Relaxed structures from a DFT study of SiF2I adsorbed on Co/Si-terminated CoSi2(110)

They can include metastable forms and reference structures, such as a clean host or a free molecule. Learned potentials proposed many of the starting structures, and made any amorphous part.

A slab (Co30F2ISi61), relaxed in rev-vdW-DF2 with the first 54 atoms held:
94
Lattice="11.3475 0 0 -3.7825 10.6985 0 0 0 25" pbc="T T F"
Co 0 0 6
Si 6.935 0.446 6
Si 9.456 1.337 6
Co 5.043 1.783 6
Si 0.63 2.229 6
Si 3.152 3.12 6
Co -1.261 3.566 6
Si 5.674 4.012 6
Si 8.195 4.904 6
Co 3.783 5.349 6
Si -0.63 5.795 6
Si 1.891 6.687 6
Co -2.522 7.132 6
Si 4.413 7.578 6
Si 6.935 8.47 6
Co 2.522 8.915 6
Si -1.891 9.361 6
Si 0.63 10.253 6
Si 1.261 0.446 7.891
Co 8.195 0.892 7.891
Si 3.783 1.337 7.891
Si 6.304 2.229 7.891
Co 1.891 2.675 7.891
Si 8.826 3.12 7.891
Si 0 4.012 7.891
Co 6.935 4.458 7.891
Si 2.522 4.904 7.891
Si 5.043 5.795 7.891
Co 0.63 6.241 7.891
Si 7.565 6.687 7.891
Si -1.261 7.578 7.891
Co 5.674 8.024 7.891
Si 1.261 8.47 7.891
Si 3.782 9.361 7.891
Co -0.63 9.807 7.891
Si 6.304 10.253 7.891
Co 0 0 9.783
Si 6.935 0.446 9.783
Si 9.456 1.337 9.783
Co 5.043 1.783 9.783
Si 0.63 2.229 9.783
Si 3.152 3.12 9.783
Co -1.261 3.566 9.783
Si 5.674 4.012 9.783
Si 8.195 4.904 9.783
Co 3.783 5.349 9.783
Si -0.63 5.795 9.783
Si 1.891 6.687 9.783
Co -2.522 7.132 9.783
Si 4.413 7.578 9.783
Si 6.935 8.47 9.783
Co 2.522 8.915 9.783
Si -1.891 9.361 9.783
Si 0.63 10.253 9.783
Co 8.195 0.879 11.61
Co 6.933 4.46 11.609
Co 5.672 8.024 11.596
Si 1.247 0.437 11.698
Si 3.796 1.339 11.679
Si 6.306 2.228 11.681
Co 1.887 2.676 11.706
Si 8.815 3.11 11.692
Si -0.025 4.006 11.702
Si 2.54 4.893 11.676
Si 5.04 5.787 11.693
Co 0.625 6.243 11.696
Si 7.562 6.689 11.705
Si -1.283 7.578 11.7
Si 1.285 8.493 11.707
Si 3.756 9.355 11.727
Co -0.626 9.806 11.681
Si 6.304 10.244 11.702
Si 1.975 6.689 13.419
Co 5.066 1.794 13.539
Si 0.539 2.192 13.495
Si 3.249 3.166 13.498
Si -0.731 5.759 13.499
Si 4.516 7.592 13.522
Si -1.95 9.344 13.509
Si 0.69 10.285 13.51
Si 6.988 0.475 13.56
Si 9.373 1.3 13.583
Co 10.046 3.548 13.565
Si 5.725 4.038 13.566
Si 8.112 4.874 13.578
Co 3.792 5.388 13.643
Co 8.792 7.129 13.573
Si 6.847 8.438 13.597
Co 7.535 10.677 13.571
Co 2.541 8.882 13.663
Si 3.608 5.786 15.808
I 2.679 8.321 16.238
F 2.531 4.992 16.705
F 4.899 5.837 16.768

A slab (Co30F2ISi61), relaxed in rev-vdW-DF2 with the first 54 atoms held:
94
Lattice="11.3475 0 0 -3.7825 10.6985 0 0 0 25" pbc="T T F"
Co 0 0 6
Si 6.935 0.446 6
Si 9.456 1.337 6
Co 5.043 1.783 6
Si 0.63 2.229 6
Si 3.152 3.12 6
Co -1.261 3.566 6
Si 5.674 4.012 6
Si 8.195 4.904 6
Co 3.783 5.349 6
Si -0.63 5.795 6
Si 1.891 6.687 6
Co -2.522 7.132 6
Si 4.413 7.578 6
Si 6.935 8.47 6
Co 2.522 8.915 6
Si -1.891 9.361 6
Si 0.63 10.253 6
Si 1.261 0.446 7.891
Co 8.195 0.892 7.891
Si 3.783 1.337 7.891
Si 6.304 2.229 7.891
Co 1.891 2.675 7.891
Si 8.826 3.12 7.891
Si 0 4.012 7.891
Co 6.935 4.458 7.891
Si 2.522 4.904 7.891
Si 5.043 5.795 7.891
Co 0.63 6.241 7.891
Si 7.565 6.687 7.891
Si -1.261 7.578 7.891
Co 5.674 8.024 7.891
Si 1.261 8.47 7.891
Si 3.782 9.361 7.891
Co -0.63 9.807 7.891
Si 6.304 10.253 7.891
Co 0 0 9.783
Si 6.935 0.446 9.783
Si 9.456 1.337 9.783
Co 5.043 1.783 9.783
Si 0.63 2.229 9.783
Si 3.152 3.12 9.783
Co -1.261 3.566 9.783
Si 5.674 4.012 9.783
Si 8.195 4.904 9.783
Co 3.783 5.349 9.783
Si -0.63 5.795 9.783
Si 1.891 6.687 9.783
Co -2.522 7.132 9.783
Si 4.413 7.578 9.783
Si 6.935 8.47 9.783
Co 2.522 8.915 9.783
Si -1.891 9.361 9.783
Si 0.63 10.253 9.783
Co 8.203 0.89 11.61
Co 6.933 4.461 11.61
Co 5.676 8.021 11.596
Si 1.226 0.452 11.708
Si 3.802 1.352 11.701
Si 6.311 2.232 11.696
Co 1.89 2.669 11.673
Si 8.826 3.122 11.682
Si -0.011 4.003 11.679
Si 2.54 4.898 11.7
Si 5.042 5.798 11.706
Co 0.633 6.241 11.708
Si 7.575 6.678 11.696
Si -1.267 7.56 11.675
Si 1.285 8.476 11.7
Si 3.794 9.362 11.697
Co -0.627 9.814 11.701
Si 6.327 10.262 11.724
Si -1.965 9.313 13.415
Si 0.575 2.225 13.516
Si 3.195 3.136 13.52
Co 10.066 3.56 13.54
Si -0.739 5.771 13.495
Si 1.993 6.715 13.489
Si 6.847 8.414 13.521
Si 0.739 10.288 13.495
Si 7.015 0.485 13.581
Si 9.398 1.326 13.558
Co 5.071 1.805 13.57
Si 5.766 4.041 13.576
Si 8.141 4.886 13.569
Co 3.819 5.348 13.573
Co 8.796 7.158 13.643
Si 4.499 7.602 13.601
Co 2.568 8.927 13.566
Co 7.566 10.662 13.662
Si -2.644 7.593 15.808
I -3.533 10.143 16.236
F -1.299 7.671 16.692
F 7.684 6.815 16.78

A slab (Co30F2ISi61), relaxed in rev-vdW-DF2 with the first 54 atoms held:
94
Lattice="11.3475 0 0 -3.7825 10.6985 0 0 0 25" pbc="T T F"
Co 0 0 6
Si 6.935 0.446 6
Si 9.456 1.337 6
Co 5.043 1.783 6
Si 0.63 2.229 6
Si 3.152 3.12 6
Co -1.261 3.566 6
Si 5.674 4.012 6
Si 8.195 4.904 6
Co 3.783 5.349 6
Si -0.63 5.795 6
Si 1.891 6.687 6
Co -2.522 7.132 6
Si 4.413 7.578 6
Si 6.935 8.47 6
Co 2.522 8.915 6
Si -1.891 9.361 6
Si 0.63 10.253 6
Si 1.261 0.446 7.891
Co 8.195 0.892 7.891
Si 3.783 1.337 7.891
Si 6.304 2.229 7.891
Co 1.891 2.675 7.891
Si 8.826 3.12 7.891
Si 0 4.012 7.891
Co 6.935 4.458 7.891
Si 2.522 4.904 7.891
Si 5.043 5.795 7.891
Co 0.63 6.241 7.891
Si 7.565 6.687 7.891
Si -1.261 7.578 7.891
Co 5.674 8.024 7.891
Si 1.261 8.47 7.891
Si 3.782 9.361 7.891
Co -0.63 9.807 7.891
Si 6.304 10.253 7.891
Co 0 0 9.783
Si 6.935 0.446 9.783
Si 9.456 1.337 9.783
Co 5.043 1.783 9.783
Si 0.63 2.229 9.783
Si 3.152 3.12 9.783
Co -1.261 3.566 9.783
Si 5.674 4.012 9.783
Si 8.195 4.904 9.783
Co 3.783 5.349 9.783
Si -0.63 5.795 9.783
Si 1.891 6.687 9.783
Co -2.522 7.132 9.783
Si 4.413 7.578 9.783
Si 6.935 8.47 9.783
Co 2.522 8.915 9.783
Si -1.891 9.361 9.783
Si 0.63 10.253 9.783
Co 8.194 0.895 11.61
Co 6.937 4.455 11.596
Co 5.681 8.022 11.61
Si 1.249 0.437 11.68
Si 3.801 1.333 11.7
Si 6.303 2.232 11.706
Co 1.893 2.675 11.707
Si 8.835 3.112 11.695
Si -0.007 3.994 11.675
Si 2.546 4.91 11.7
Si 5.055 5.796 11.697
Co 0.634 6.247 11.7
Si 7.588 6.697 11.724
Si -1.296 7.584 11.708
Si 1.28 8.484 11.7
Si 3.789 9.364 11.695
Co -0.632 9.801 11.674
Si 6.304 10.254 11.682
Si -0.702 5.747 13.418
Si 0.522 2.206 13.496
Si 3.252 3.148 13.489
Si 8.107 4.848 13.519
Si 1.998 6.72 13.496
Si -1.948 9.356 13.516
Si 0.676 10.27 13.519
Co 7.544 10.693 13.54
Si 7.026 0.475 13.577
Si 9.401 1.32 13.569
Co 5.08 1.784 13.573
Co 10.055 3.591 13.643
Si 5.76 4.037 13.601
Co 3.828 5.361 13.567
Si 4.493 7.617 13.581
Si 6.876 8.459 13.558
Co 2.549 8.936 13.569
Co 8.827 7.095 13.662
Si -1.403 4.017 15.808
I -2.285 6.57 16.238
F -0.067 4.085 16.706
F 8.912 3.242 16.768

A slab (Co30F2ISi61), relaxed in rev-vdW-DF2 with the first 54 atoms held:
94
Lattice="11.3475 0 0 -3.7825 10.6985 0 0 0 25" pbc="T T F"
Co 0 0 6
Si 6.935 0.446 6
Si 9.456 1.337 6
Co 5.043 1.783 6
Si 0.63 2.229 6
Si 3.152 3.12 6
Co -1.261 3.566 6
Si 5.674 4.012 6
Si 8.195 4.904 6
Co 3.783 5.349 6
Si -0.63 5.795 6
Si 1.891 6.687 6
Co -2.522 7.132 6
Si 4.413 7.578 6
Si 6.935 8.47 6
Co 2.522 8.915 6
Si -1.891 9.361 6
Si 0.63 10.253 6
Si 1.261 0.446 7.891
Co 8.195 0.892 7.891
Si 3.783 1.337 7.891
Si 6.304 2.229 7.891
Co 1.891 2.675 7.891
Si 8.826 3.12 7.891
Si 0 4.012 7.891
Co 6.935 4.458 7.891
Si 2.522 4.904 7.891
Si 5.043 5.795 7.891
Co 0.63 6.241 7.891
Si 7.565 6.687 7.891
Si -1.261 7.578 7.891
Co 5.674 8.024 7.891
Si 1.261 8.47 7.891
Si 3.782 9.361 7.891
Co -0.63 9.807 7.891
Si 6.304 10.253 7.891
Co 0 0 9.783
Si 6.935 0.446 9.783
Si 9.456 1.337 9.783
Co 5.043 1.783 9.783
Si 0.63 2.229 9.783
Si 3.152 3.12 9.783
Co -1.261 3.566 9.783
Si 5.674 4.012 9.783
Si 8.195 4.904 9.783
Co 3.783 5.349 9.783
Si -0.63 5.795 9.783
Si 1.891 6.687 9.783
Co -2.522 7.132 9.783
Si 4.413 7.578 9.783
Si 6.935 8.47 9.783
Co 2.522 8.915 9.783
Si -1.891 9.361 9.783
Si 0.63 10.253 9.783
Co 1.884 2.676 11.61
Co 0.628 6.243 11.596
Co -0.629 9.804 11.61
Si 1.261 0.445 11.682
Co 8.197 0.897 11.674
Si 3.776 1.334 11.695
Si 6.285 2.215 11.7
Si 8.861 3.115 11.708
Si -0.023 4.002 11.724
Co 6.931 4.451 11.7
Si 2.51 4.902 11.698
Si 5.019 5.789 11.7
Si 7.572 6.704 11.675
Si -1.27 7.586 11.695
Co 5.672 8.023 11.707
Si 1.262 8.466 11.706
Si 3.764 9.366 11.7
Si 6.316 10.261 11.68
Si 8.266 4.952 13.419
Co 0.021 0.006 13.54
Si 6.888 0.428 13.519
Si 9.514 1.342 13.515
Si 5.567 3.978 13.496
Si -0.542 5.85 13.519
Si 4.314 7.55 13.489
Si 7.043 8.492 13.496
Co 5.015 1.763 13.569
Si 0.689 2.239 13.558
Si 3.072 3.082 13.581
Co 3.737 5.338 13.567
Si 1.804 6.662 13.601
Co -2.49 7.107 13.643
Co 2.485 8.915 13.573
Si -1.836 9.378 13.569
Si 0.539 10.223 13.577
Co -1.263 3.604 13.662
Si 8.973 6.683 15.808
I 9.847 4.127 16.238
F 7.64 6.622 16.712
F -1.335 7.455 16.764

A slab (Co30F2ISi61), relaxed in rev-vdW-DF2 with the first 54 atoms held:
94
Lattice="11.3475 0 0 -3.7825 10.6985 0 0 0 25" pbc="T T F"
Co 0 0 6
Si 6.935 0.446 6
Si 9.456 1.337 6
Co 5.043 1.783 6
Si 0.63 2.229 6
Si 3.152 3.12 6
Co -1.261 3.566 6
Si 5.674 4.012 6
Si 8.195 4.904 6
Co 3.783 5.349 6
Si -0.63 5.795 6
Si 1.891 6.687 6
Co -2.522 7.132 6
Si 4.413 7.578 6
Si 6.935 8.47 6
Co 2.522 8.915 6
Si -1.891 9.361 6
Si 0.63 10.253 6
Si 1.261 0.446 7.891
Co 8.195 0.892 7.891
Si 3.783 1.337 7.891
Si 6.304 2.229 7.891
Co 1.891 2.675 7.891
Si 8.826 3.12 7.891
Si 0 4.012 7.891
Co 6.935 4.458 7.891
Si 2.522 4.904 7.891
Si 5.043 5.795 7.891
Co 0.63 6.241 7.891
Si 7.565 6.687 7.891
Si -1.261 7.578 7.891
Co 5.674 8.024 7.891
Si 1.261 8.47 7.891
Si 3.782 9.361 7.891
Co -0.63 9.807 7.891
Si 6.304 10.253 7.891
Co 0 0 9.783
Si 6.935 0.446 9.783
Si 9.456 1.337 9.783
Co 5.043 1.783 9.783
Si 0.63 2.229 9.783
Si 3.152 3.12 9.783
Co -1.261 3.566 9.783
Si 5.674 4.012 9.783
Si 8.195 4.904 9.783
Co 3.783 5.349 9.783
Si -0.63 5.795 9.783
Si 1.891 6.687 9.783
Co -2.522 7.132 9.783
Si 4.413 7.578 9.783
Si 6.935 8.47 9.783
Co 2.522 8.915 9.783
Si -1.891 9.361 9.783
Si 0.63 10.253 9.783
Co 1.877 2.662 11.601
Co 0.646 6.248 11.615
Co -0.62 9.807 11.619
Si 1.263 0.434 11.711
Co 8.188 0.888 11.75
Si 3.771 1.334 11.688
Si 6.281 2.258 11.666
Si 8.839 3.141 11.677
Si 0.003 4.02 11.68
Co 6.937 4.469 11.669
Si 2.523 4.889 11.691
Si 5.034 5.775 11.674
Si 7.593 6.687 11.684
Si -1.252 7.583 11.683
Co 5.677 8.04 11.704
Si 1.284 8.479 11.731
Si 3.761 9.356 11.697
Si 6.327 10.263 11.699
Si 6.794 0.465 13.488
Si 9.569 1.403 13.456
Co 4.995 1.794 13.54
Si 5.637 3.99 13.512
Si 8.254 4.922 13.501
Si -0.572 5.822 13.537
Si 4.364 7.476 13.459
Si 7.037 8.472 13.475
Si 0.706 2.273 13.573
Si 3.065 3.094 13.561
Co -1.228 3.587 13.556
Co 3.768 5.315 13.563
Si 1.838 6.647 13.561
Co -2.481 7.144 13.559
Co 2.555 8.87 13.615
Si -1.792 9.376 13.589
Si 0.567 10.23 13.602
Co 0.028 0.002 13.653
Si 7.269 10.619 15.747
I 3.719 9.913 15.794
F 10.631 1.096 16.754
F 7.478 9.395 16.762
